Relaxed structures: Pm-3m MgAg(100) on I41md NbP(001)

1 cell of MgAg(100) on 1 of NbP(001), with [001] along [010]; the film is strained by +1.5% and +1.5% in the plane and −1.8% along its normal. The learned potential PET-MAD placed the film on the substrate, for up to three pairs of terminations. DFT then relaxed up to 6 Å on each side of the interface, with the rest of the substrate held and the rest of the film rigid, and the same atoms of each slab alone.

The interface (4 Ag, 4 Mg, 5 Nb and 5 P atoms), relaxed in r2SCAN+rVV10:
18
Lattice="3.3343 0 0 0 3.3343 0 0 0 38.4" pbc="T T F"
P 1.668 1.659 6.632
Nb 0.003 3.326 7.515
P 0.002 1.66 9.452
Nb 1.668 3.328 10.417
P 0 0 12.307
Nb 1.667 1.667 13.25
P 1.666 0 15.149
Nb 3.333 1.667 16.092
P 1.665 1.668 18.022
Nb 3.333 0 18.865
Mg 1.665 1.668 20.769
Ag 3.331 0.001 22.331
Mg 1.664 1.668 23.977
Ag 3.331 0 25.566
Mg 1.664 1.668 27.179
Ag 3.329 0.001 28.761
Mg 1.663 1.667 30.397
Ag 3.329 0 31.887

The strained slab of Pm-3m MgAg(100) alone (4 Ag and 4 Mg atoms), relaxed in r2SCAN+rVV10:
8
Lattice="3.3343 0 0 0 3.3343 0 0 0 25.6" pbc="T T F"
Mg 1.661 1.667 7.223
Ag 3.328 0 8.737
Mg 1.661 1.667 10.383
Ag 3.328 0 12.005
Mg 1.66 1.667 13.618
Ag 3.326 0.001 15.2
Mg 1.659 1.666 16.837
Ag 3.326 0 18.326

The interface (4 Ag, 4 Mg, 5 Nb and 5 P atoms), relaxed in r2SCAN+rVV10:
18
Lattice="3.3343 0 0 0 3.3343 0 0 0 38.4" pbc="T T F"
P 1.668 1.659 6.659
Nb 0.003 3.326 7.542
P 0.002 1.66 9.478
Nb 1.668 3.328 10.444
P 0 0 12.334
Nb 1.667 1.667 13.277
P 1.666 0 15.176
Nb 3.333 1.668 16.129
P 1.665 1.669 18.038
Nb 3.332 0.002 18.918
Ag 1.664 1.671 20.816
Mg 3.331 0.004 22.287
Ag 1.663 1.671 23.952
Mg 3.33 0.004 25.539
Ag 1.663 1.672 27.151
Mg 3.331 0.004 28.715
Ag 1.663 1.672 30.358
Mg 3.33 0.004 31.868

The strained slab of Pm-3m MgAg(100) alone (4 Ag and 4 Mg atoms), relaxed in r2SCAN+rVV10:
8
Lattice="3.3343 0 0 0 3.3343 0 0 0 25.6" pbc="T T F"
Ag 1.665 1.677 7.251
Mg 3.333 0.009 8.743
Ag 1.665 1.677 10.408
Mg 3.332 0.009 11.992
Ag 1.665 1.676 13.605
Mg 3.333 0.009 15.169
Ag 1.665 1.676 16.811
Mg 3.332 0.008 18.321
